Relaxed structures from a DFT study of acetic acid adsorbed on Si0.5Ge0.5(100)-(2×1), with one H on each dimer atom

They can include metastable forms and reference structures, such as a clean host or a free molecule. Learned potentials proposed many of the starting structures, and made any amorphous part.

A slab (C2Ge28H28O2Si28), relaxed in r2SCAN+rVV10 with the first 32 atoms held:
88
Lattice="11.0667 0 0 0 11.0667 0 0 0 32" pbc="T T F"
H 3.598 0.842 5.015
H 9.121 0.841 5.006
H 4.704 1.916 5.021
H 10.257 1.954 5.036
H 0.807 3.582 5.037
H 6.372 3.599 5.017
H 1.93 4.685 5.029
H 7.483 4.721 5.046
H 9.133 6.326 5.044
H 3.584 6.371 5
H 4.724 7.489 5.036
H 10.237 7.505 5.044
H 0.831 9.102 5.049
H 6.342 9.119 5.042
H 1.928 10.234 5.017
H 7.467 10.225 5.018
Ge 2.767 0 5.959
Ge 8.3 0 5.959
Si 0 2.767 5.959
Ge 5.533 2.767 5.959
Ge 2.767 5.533 5.959
Si 8.3 5.533 5.959
Si 0 8.3 5.959
Si 5.533 8.3 5.959
Si 1.383 1.383 7.343
Ge 6.917 1.383 7.343
Si 4.15 4.15 7.343
Ge 9.683 4.15 7.343
Si 1.383 6.917 7.343
Si 6.917 6.917 7.343
Ge 4.15 9.683 7.343
Ge 9.683 9.683 7.343
Si 2.724 2.806 8.674
Si 0.049 5.513 8.703
Ge 5.534 5.533 8.72
Ge 2.753 8.279 8.742
Si 8.259 8.304 8.689
Si 5.551 11.047 8.715
Ge 11.063 0.045 8.761
Ge 8.333 2.739 8.787
Ge 4.119 1.385 9.983
Ge 9.666 6.902 9.987
Si 1.364 4.124 10.133
Si 6.932 4.162 10.059
Si 1.393 9.7 10.057
Si 9.711 1.393 10.232
Ge 4.164 6.92 10.219
Ge 6.914 9.674 10.171
Ge 5.54 2.77 11.365
Si 8.281 5.542 11.354
Ge 11.044 8.333 11.369
Si 2.769 11.057 11.351
Si 0.033 2.759 11.579
Ge 2.727 5.491 11.606
Si 5.544 8.31 11.633
Ge 8.342 11.06 11.653
Si 1.457 1.282 12.82
Ge 9.629 4.233 12.85
Si 6.99 6.841 12.836
Si 4.086 9.775 12.828
Ge 6.83 1.44 12.944
Ge 4.223 4.078 12.935
Ge 1.287 6.983 12.916
Si 9.781 9.613 12.935
Si 4.987 0.463 14.102
Ge 3.252 2.183 14.136
Si 6.057 5.086 14.101
Si 10.529 6.042 14.126
Ge 8.805 7.772 14.116
Ge 2.277 8.867 14.11
Si 0.526 10.58 14.075
Ge 7.764 3.335 14.158
O 8.394 0.084 15.337
H 5.304 0.05 15.504
H 5.711 5.503 15.493
H 10.869 5.646 15.525
H 0.236 10.979 15.482
H 2.827 2.522 15.575
H 8.157 3.035 15.614
H 8.381 8.101 15.559
H 2.681 8.525 15.555
C 8.366 0.062 16.547
H 7.009 9.84 16.574
H 9.858 1.538 16.875
O 7.523 10.334 17.232
C 9.227 0.875 17.457
H 9.844 0.208 18.063
H 8.602 1.448 18.142

A slab (C2Ge28H28O2Si28), relaxed in r2SCAN+rVV10 with the first 32 atoms held:
88
Lattice="11.0667 0 0 0 11.0667 0 0 0 32" pbc="T T F"
H 3.598 0.842 5.015
H 9.121 0.841 5.006
H 4.704 1.916 5.021
H 10.257 1.954 5.036
H 0.807 3.582 5.037
H 6.372 3.599 5.017
H 1.93 4.685 5.029
H 7.483 4.721 5.046
H 9.133 6.326 5.044
H 3.584 6.371 5
H 4.724 7.489 5.036
H 10.237 7.505 5.044
H 0.831 9.102 5.049
H 6.342 9.119 5.042
H 1.928 10.234 5.017
H 7.467 10.225 5.018
Ge 2.767 0 5.959
Ge 8.3 0 5.959
Si 0 2.767 5.959
Ge 5.533 2.767 5.959
Ge 2.767 5.533 5.959
Si 8.3 5.533 5.959
Si 0 8.3 5.959
Si 5.533 8.3 5.959
Si 1.383 1.383 7.343
Ge 6.917 1.383 7.343
Si 4.15 4.15 7.343
Ge 9.683 4.15 7.343
Si 1.383 6.917 7.343
Si 6.917 6.917 7.343
Ge 4.15 9.683 7.343
Ge 9.683 9.683 7.343
Si 2.724 2.806 8.674
Si 0.049 5.513 8.703
Ge 5.534 5.534 8.72
Ge 2.753 8.279 8.742
Si 8.258 8.304 8.689
Si 5.551 11.046 8.715
Ge 11.063 0.045 8.76
Ge 8.332 2.739 8.787
Ge 4.119 1.385 9.983
Ge 9.666 6.902 9.987
Si 1.366 4.126 10.133
Si 6.932 4.162 10.058
Si 1.393 9.7 10.057
Si 9.709 1.391 10.231
Ge 4.165 6.922 10.22
Ge 6.912 9.671 10.172
Ge 5.54 2.769 11.365
Si 8.279 5.543 11.352
Ge 11.044 8.333 11.368
Si 2.769 11.055 11.352
Si 0.033 2.758 11.573
Ge 2.73 5.493 11.607
Si 5.543 8.309 11.639
Ge 8.34 11.058 11.653
Si 1.456 1.284 12.815
Ge 9.632 4.232 12.842
Si 6.993 6.84 12.841
Si 4.085 9.777 12.834
Ge 6.826 1.435 12.945
Ge 4.224 4.078 12.935
Ge 1.287 6.984 12.915
Si 9.776 9.608 12.935
Si 4.985 0.464 14.112
Ge 3.251 2.183 14.133
Ge 7.768 3.331 14.15
Si 6.059 5.083 14.103
Si 10.531 6.039 14.122
Ge 8.808 7.766 14.122
Ge 2.273 8.869 14.114
Si 0.521 10.583 14.069
O 8.279 11.04 15.348
H 5.298 0.06 15.513
H 5.716 5.494 15.498
H 10.873 5.635 15.519
H 0.219 10.992 15.475
H 2.819 2.526 15.57
H 8.172 3.028 15.606
H 8.393 8.088 15.565
H 2.673 8.528 15.56
C 8.319 0.016 16.556
H 9.631 1.352 16.551
H 6.876 9.567 16.924
O 9.143 0.848 17.221
C 7.492 10.259 17.489
H 6.864 10.917 18.091
H 8.142 9.714 18.175

A slab (C2Ge28H28O2Si28), relaxed in r2SCAN+rVV10 with the first 32 atoms held:
88
Lattice="11.0667 0 0 0 11.0667 0 0 0 32" pbc="T T F"
H 3.598 0.842 5.015
H 9.121 0.841 5.006
H 4.704 1.916 5.021
H 10.257 1.954 5.036
H 0.807 3.582 5.037
H 6.372 3.599 5.017
H 1.93 4.685 5.029
H 7.483 4.721 5.046
H 9.133 6.326 5.044
H 3.584 6.371 5
H 4.724 7.489 5.036
H 10.237 7.505 5.044
H 0.831 9.102 5.049
H 6.342 9.119 5.042
H 1.928 10.234 5.017
H 7.467 10.225 5.018
Ge 2.767 0 5.959
Ge 8.3 0 5.959
Si 0 2.767 5.959
Ge 5.533 2.767 5.959
Ge 2.767 5.533 5.959
Si 8.3 5.533 5.959
Si 0 8.3 5.959
Si 5.533 8.3 5.959
Si 1.383 1.383 7.343
Ge 6.917 1.383 7.343
Si 4.15 4.15 7.343
Ge 9.683 4.15 7.343
Si 1.383 6.917 7.343
Si 6.917 6.917 7.343
Ge 4.15 9.683 7.343
Ge 9.683 9.683 7.343
Si 2.724 2.807 8.675
Si 0.051 5.512 8.704
Ge 5.533 5.533 8.721
Ge 2.753 8.278 8.742
Si 8.258 8.303 8.688
Si 5.549 11.047 8.714
Ge 11.065 0.046 8.76
Ge 8.333 2.741 8.786
Ge 4.119 1.385 9.985
Ge 9.666 6.901 9.986
Si 1.371 4.131 10.138
Si 6.933 4.161 10.059
Si 1.394 9.701 10.055
Si 9.717 1.401 10.228
Ge 4.156 6.913 10.222
Ge 6.905 9.666 10.168
Ge 5.53 2.78 11.366
Si 8.28 5.543 11.354
Ge 11.057 8.32 11.364
Si 2.767 11.057 11.353
Si 0.04 2.767 11.58
Ge 2.728 5.491 11.63
Si 5.532 8.302 11.634
Ge 8.342 11.06 11.63
Si 1.462 1.29 12.822
Ge 9.635 4.241 12.85
Si 6.986 6.838 12.837
Si 4.08 9.772 12.831
Ge 6.83 1.436 12.923
Ge 1.284 6.983 12.94
Si 9.78 9.611 12.903
Ge 4.223 4.075 12.958
Si 5 0.449 14.101
Ge 3.268 2.169 14.145
Si 6.072 5.07 14.105
Si 10.513 6.06 14.134
Ge 8.79 7.789 14.108
Ge 2.26 8.881 14.117
Si 0.506 10.596 14.066
Ge 7.782 3.32 14.151
O 2.685 5.468 15.351
H 5.353 0.03 15.491
H 5.759 5.48 15.508
H 10.808 5.676 15.544
H 8.361 8.16 15.538
H 0.162 11.007 15.461
H 2.853 2.476 15.592
H 8.188 2.981 15.598
H 2.657 8.568 15.573
C 2.714 5.508 16.56
H 4.082 6.785 16.566
H 1.212 4.048 16.911
O 3.562 6.31 17.233
C 1.85 4.714 17.484
H 1.24 5.392 18.083
H 2.473 4.144 18.174

A slab (C2Ge28H28O2Si28), relaxed in r2SCAN+rVV10 with the first 32 atoms held:
88
Lattice="11.0667 0 0 0 11.0667 0 0 0 32" pbc="T T F"
H 3.598 0.842 5.015
H 9.121 0.841 5.006
H 4.704 1.916 5.021
H 10.257 1.954 5.036
H 0.807 3.582 5.037
H 6.372 3.599 5.017
H 1.93 4.685 5.029
H 7.483 4.721 5.046
H 9.133 6.326 5.044
H 3.584 6.371 5
H 4.724 7.489 5.036
H 10.237 7.505 5.044
H 0.831 9.102 5.049
H 6.342 9.119 5.042
H 1.928 10.234 5.017
H 7.467 10.225 5.018
Ge 2.767 0 5.959
Ge 8.3 0 5.959
Si 0 2.767 5.959
Ge 5.533 2.767 5.959
Ge 2.767 5.533 5.959
Si 8.3 5.533 5.959
Si 0 8.3 5.959
Si 5.533 8.3 5.959
Si 1.383 1.383 7.343
Ge 6.917 1.383 7.343
Si 4.15 4.15 7.343
Ge 9.683 4.15 7.343
Si 1.383 6.917 7.343
Si 6.917 6.917 7.343
Ge 4.15 9.683 7.343
Ge 9.683 9.683 7.343
Si 2.725 2.807 8.675
Si 0.051 5.513 8.703
Ge 5.533 5.533 8.721
Ge 2.754 8.277 8.742
Si 8.258 8.303 8.688
Si 5.549 11.046 8.714
Ge 11.065 0.045 8.76
Ge 8.332 2.741 8.786
Ge 4.119 1.384 9.984
Ge 9.666 6.901 9.986
Si 1.373 4.133 10.137
Si 6.932 4.161 10.059
Si 1.394 9.7 10.056
Si 9.716 1.399 10.227
Ge 4.158 6.914 10.223
Ge 6.903 9.664 10.169
Ge 5.53 2.779 11.366
Si 8.279 5.544 11.354
Ge 11.057 8.319 11.365
Si 2.769 11.055 11.353
Si 0.04 2.767 11.574
Ge 2.729 5.492 11.63
Si 5.533 8.301 11.64
Ge 8.339 11.057 11.63
Si 1.459 1.289 12.815
Ge 9.635 4.238 12.845
Si 6.986 6.835 12.843
Si 4.078 9.771 12.837
Ge 6.829 1.435 12.924
Ge 1.288 6.987 12.94
Si 9.779 9.609 12.903
Ge 4.227 4.079 12.958
Si 4.998 0.451 14.103
Ge 3.264 2.172 14.136
Ge 7.784 3.318 14.149
Si 6.074 5.068 14.114
Si 10.516 6.057 14.128
Ge 8.792 7.787 14.113
Ge 2.256 8.884 14.124
Si 0.504 10.598 14.062
O 2.778 5.557 15.36
H 5.348 0.039 15.496
H 5.766 5.468 15.517
H 10.819 5.663 15.537
H 8.369 8.155 15.544
H 0.158 11.015 15.455
H 2.84 2.48 15.584
H 8.196 2.975 15.592
H 2.643 8.578 15.58
H 1.417 4.195 16.567
C 2.744 5.514 16.569
H 4.205 7.013 16.931
O 1.914 4.69 17.236
C 3.584 6.328 17.499
H 4.21 5.663 18.096
H 2.944 6.877 18.189

A slab (C2Ge28H28O2Si28), relaxed in r2SCAN+rVV10 with the first 32 atoms held:
88
Lattice="11.0667 0 0 0 11.0667 0 0 0 32" pbc="T T F"
H 3.598 0.842 5.015
H 9.121 0.841 5.006
H 4.704 1.916 5.021
H 10.257 1.954 5.036
H 0.807 3.582 5.037
H 6.372 3.599 5.017
H 1.93 4.685 5.029
H 7.483 4.721 5.046
H 9.133 6.326 5.044
H 3.584 6.371 5
H 4.724 7.489 5.036
H 10.237 7.505 5.044
H 0.831 9.102 5.049
H 6.342 9.119 5.042
H 1.928 10.234 5.017
H 7.467 10.225 5.018
Ge 2.767 0 5.959
Ge 8.3 0 5.959
Si 0 2.767 5.959
Ge 5.533 2.767 5.959
Ge 2.767 5.533 5.959
Si 8.3 5.533 5.959
Si 0 8.3 5.959
Si 5.533 8.3 5.959
Si 1.383 1.383 7.343
Ge 6.917 1.383 7.343
Si 4.15 4.15 7.343
Ge 9.683 4.15 7.343
Si 1.383 6.917 7.343
Si 6.917 6.917 7.343
Ge 4.15 9.683 7.343
Ge 9.683 9.683 7.343
Si 2.725 2.808 8.675
Si 0.05 5.513 8.702
Ge 5.533 5.534 8.722
Ge 2.753 8.277 8.742
Si 8.258 8.302 8.689
Si 5.548 11.049 8.713
Ge 11.064 0.045 8.761
Ge 8.333 2.739 8.787
Ge 4.12 1.388 9.986
Ge 9.665 6.898 9.988
Si 1.368 4.131 10.134
Si 6.934 4.162 10.059
Si 1.395 9.7 10.057
Si 9.716 1.398 10.23
Ge 4.16 6.918 10.222
Ge 6.903 9.666 10.165
Ge 5.539 2.778 11.37
Si 8.282 5.538 11.358
Ge 11.055 8.321 11.367
Si 2.77 11.058 11.353
Si 0.041 2.767 11.576
Ge 2.731 5.489 11.621
Si 5.535 8.307 11.636
Ge 8.337 11.055 11.63
Si 1.46 1.291 12.816
Si 6.982 6.834 12.836
Si 4.08 9.777 12.836
Ge 6.831 1.43 12.932
Ge 9.637 4.233 12.852
Ge 1.289 6.986 12.938
Si 9.776 9.608 12.907
Ge 4.232 4.081 12.959
Si 4.996 0.454 14.113
Ge 3.26 2.175 14.144
Si 6.099 5.05 14.127
Si 10.523 6.047 14.14
Ge 8.795 7.778 14.112
Ge 2.253 8.896 14.122
Si 0.498 10.603 14.062
Ge 7.799 3.298 14.163
H 4.616 7.053 15.095
H 5.347 0.034 15.502
H 10.855 5.654 15.541
H 8.367 8.154 15.545
H 0.157 11.014 15.457
H 2.828 2.509 15.58
H 8.205 2.962 15.605
H 2.644 8.601 15.577
O 5.803 5.474 15.696
H 3.139 5.243 15.918
C 4.865 6.506 16.025
C 3.634 5.895 16.64
H 6.248 7.73 16.564
H 2.939 6.674 16.951
O 5.442 7.369 16.952
H 3.927 5.306 17.51

A slab (C2Ge28H28O2Si28), relaxed in r2SCAN+rVV10 with the first 32 atoms held:
88
Lattice="11.0667 0 0 0 11.0667 0 0 0 32" pbc="T T F"
H 3.598 0.842 5.015
H 9.121 0.841 5.006
H 4.704 1.916 5.021
H 10.257 1.954 5.036
H 0.807 3.582 5.037
H 6.372 3.599 5.017
H 1.93 4.685 5.029
H 7.483 4.721 5.046
H 9.133 6.326 5.044
H 3.584 6.371 5
H 4.724 7.489 5.036
H 10.237 7.505 5.044
H 0.831 9.102 5.049
H 6.342 9.119 5.042
H 1.928 10.234 5.017
H 7.467 10.225 5.018
Ge 2.767 0 5.959
Ge 8.3 0 5.959
Si 0 2.767 5.959
Ge 5.533 2.767 5.959
Ge 2.767 5.533 5.959
Si 8.3 5.533 5.959
Si 0 8.3 5.959
Si 5.533 8.3 5.959
Si 1.383 1.383 7.343
Ge 6.917 1.383 7.343
Si 4.15 4.15 7.343
Ge 9.683 4.15 7.343
Si 1.383 6.917 7.343
Si 6.917 6.917 7.343
Ge 4.15 9.683 7.343
Ge 9.683 9.683 7.343
Si 2.724 2.808 8.675
Si 0.048 5.514 8.703
Ge 5.533 5.534 8.722
Ge 2.753 8.279 8.742
Si 8.258 8.302 8.69
Si 5.548 11.047 8.711
Ge 11.065 0.045 8.761
Ge 8.335 2.74 8.785
Ge 4.119 1.383 9.981
Ge 9.664 6.899 9.99
Si 1.369 4.134 10.134
Si 6.935 4.161 10.057
Si 1.393 9.7 10.059
Si 9.716 1.398 10.23
Ge 4.16 6.919 10.223
Ge 6.903 9.668 10.166
Ge 5.537 2.773 11.358
Si 8.277 5.54 11.36
Ge 11.058 8.316 11.37
Si 2.768 11.059 11.354
Si 0.039 2.77 11.575
Ge 2.73 5.494 11.622
Si 5.535 8.309 11.639
Ge 8.339 11.055 11.632
Si 1.458 1.295 12.816
Si 6.985 6.841 12.844
Si 4.077 9.779 12.84
Ge 6.831 1.435 12.927
Ge 4.236 4.083 12.939
Ge 9.637 4.238 12.854
Ge 1.294 6.987 12.946
Si 9.778 9.607 12.907
Si 4.995 0.46 14.109
Ge 3.264 2.187 14.132
Si 6.086 5.052 14.111
Si 10.526 6.051 14.142
Ge 8.798 7.782 14.121
Ge 2.251 8.895 14.128
Si 0.499 10.605 14.061
Ge 7.794 3.307 14.161
H 4.823 7.287 15.323
H 5.342 0.048 15.502
H 10.855 5.65 15.542
H 0.155 11.018 15.454
H 2.836 2.533 15.572
H 8.193 2.97 15.607
O 3.45 5.878 15.631
H 8.369 8.156 15.55
H 2.632 8.602 15.586
O 5.74 5.47 15.685
C 4.711 6.406 15.971
H 3.281 5.122 16.207
C 4.813 6.783 17.428
H 5.791 7.215 17.637
H 4.037 7.505 17.679
H 4.691 5.891 18.047

A slab (C2Ge28H28O2Si28), relaxed in r2SCAN+rVV10 with the first 32 atoms held:
88
Lattice="11.0667 0 0 0 11.0667 0 0 0 32" pbc="T T F"
H 3.598 0.842 5.015
H 9.121 0.841 5.006
H 4.704 1.916 5.021
H 10.257 1.954 5.036
H 0.807 3.582 5.037
H 6.372 3.599 5.017
H 1.93 4.685 5.029
H 7.483 4.721 5.046
H 9.133 6.326 5.044
H 3.584 6.371 5
H 4.724 7.489 5.036
H 10.237 7.505 5.044
H 0.831 9.102 5.049
H 6.342 9.119 5.042
H 1.928 10.234 5.017
H 7.467 10.225 5.018
Ge 2.767 0 5.959
Ge 8.3 0 5.959
Si 0 2.767 5.959
Ge 5.533 2.767 5.959
Ge 2.767 5.533 5.959
Si 8.3 5.533 5.959
Si 0 8.3 5.959
Si 5.533 8.3 5.959
Si 1.383 1.383 7.343
Ge 6.917 1.383 7.343
Si 4.15 4.15 7.343
Ge 9.683 4.15 7.343
Si 1.383 6.917 7.343
Si 6.917 6.917 7.343
Ge 4.15 9.683 7.343
Ge 9.683 9.683 7.343
Si 2.725 2.807 8.674
Si 0.049 5.513 8.7
Ge 5.535 5.532 8.722
Ge 2.755 8.277 8.742
Si 8.257 8.303 8.689
Si 5.548 11.048 8.715
Ge 11.064 0.046 8.76
Ge 8.332 2.74 8.787
Ge 4.122 1.39 9.988
Ge 9.663 6.897 9.985
Si 1.366 4.129 10.13
Si 6.937 4.165 10.062
Si 1.396 9.702 10.055
Si 9.713 1.396 10.23
Ge 4.165 6.92 10.222
Ge 6.9 9.662 10.169
Ge 5.54 2.78 11.372
Si 8.277 5.547 11.362
Ge 11.05 8.324 11.359
Si 2.768 11.06 11.353
Si 0.036 2.768 11.575
Ge 2.733 5.487 11.609
Si 5.54 8.299 11.648
Ge 8.336 11.051 11.632
Si 1.458 1.294 12.816
Ge 9.634 4.235 12.849
Si 4.082 9.777 12.833
Ge 6.832 1.43 12.935
Si 6.989 6.837 12.858
Ge 1.28 6.975 12.919
Si 9.77 9.598 12.908
Ge 4.229 4.087 12.957
Si 4.991 0.458 14.112
Ge 3.257 2.181 14.143
Si 6.094 5.056 14.124
Si 10.52 6.05 14.136
Ge 8.794 7.78 14.134
Ge 2.236 8.893 14.093
Si 0.488 10.607 14.057
Ge 7.794 3.304 14.163
H 5.333 0.034 15.503
H 10.875 5.649 15.53
H 0.161 11.004 15.458
H 2.826 2.517 15.58
H 8.201 2.967 15.606
H 3.845 6.162 15.563
O 5.3 7.629 15.554
H 8.384 8.158 15.561
H 4.574 8.266 15.57
H 2.61 8.579 15.562
O 5.754 5.416 15.71
C 4.807 6.393 16.055
C 4.655 6.414 17.556
H 3.932 7.177 17.848
H 4.307 5.445 17.913
H 5.62 6.643 18.009

A slab (Ge28H24Si28), relaxed in r2SCAN+rVV10 with the first 32 atoms held:
80
Lattice="11.0667 0 0 0 11.0667 0 0 0 28" pbc="T T F"
H 3.598 0.842 5.015
H 9.121 0.841 5.006
H 4.704 1.916 5.021
H 10.257 1.954 5.036
H 0.807 3.582 5.037
H 6.372 3.599 5.017
H 1.93 4.685 5.029
H 7.483 4.721 5.046
H 9.133 6.326 5.044
H 3.584 6.371 5
H 4.724 7.489 5.036
H 10.237 7.505 5.044
H 0.831 9.102 5.049
H 6.342 9.119 5.042
H 1.928 10.234 5.017
H 7.467 10.225 5.018
Ge 2.767 0 5.959
Ge 8.3 0 5.959
Si 0 2.767 5.959
Ge 5.533 2.767 5.959
Ge 2.767 5.533 5.959
Si 8.3 5.533 5.959
Si 0 8.3 5.959
Si 5.533 8.3 5.959
Si 1.383 1.383 7.343
Ge 6.917 1.383 7.343
Si 4.15 4.15 7.343
Ge 9.683 4.15 7.343
Si 1.383 6.917 7.343
Si 6.917 6.917 7.343
Ge 4.15 9.683 7.343
Ge 9.683 9.683 7.343
Si 2.725 2.806 8.675
Si 0.05 5.512 8.703
Ge 5.534 5.533 8.721
Ge 2.754 8.278 8.742
Si 8.258 8.303 8.688
Si 5.55 11.046 8.714
Ge 11.064 0.046 8.76
Ge 8.333 2.74 8.787
Ge 4.119 1.383 9.985
Ge 9.665 6.9 9.986
Si 1.367 4.127 10.135
Si 6.934 4.163 10.06
Si 1.395 9.702 10.056
Si 9.715 1.398 10.23
Ge 4.164 6.92 10.222
Ge 6.906 9.666 10.17
Ge 5.536 2.775 11.364
Si 8.28 5.543 11.357
Ge 11.053 8.325 11.362
Si 2.768 11.057 11.355
Si 0.036 2.764 11.581
Ge 2.729 5.492 11.613
Si 5.538 8.306 11.642
Ge 8.34 11.059 11.636
Si 1.458 1.287 12.822
Si 6.989 6.838 12.845
Si 4.08 9.775 12.838
Ge 6.828 1.438 12.933
Ge 4.226 4.077 12.945
Ge 9.632 4.238 12.852
Ge 1.287 6.986 12.924
Si 9.781 9.607 12.912
Si 4.993 0.457 14.11
Ge 3.258 2.18 14.143
Si 6.065 5.075 14.112
Si 10.525 6.051 14.132
Ge 8.799 7.782 14.121
Ge 2.264 8.875 14.122
Si 0.51 10.591 14.071
Ge 7.777 3.324 14.16
H 5.344 0.042 15.5
H 5.718 5.487 15.505
H 10.868 5.653 15.529
H 8.375 8.152 15.55
H 0.164 11.004 15.464
H 2.831 2.524 15.579
H 8.186 2.983 15.603
H 2.663 8.534 15.567
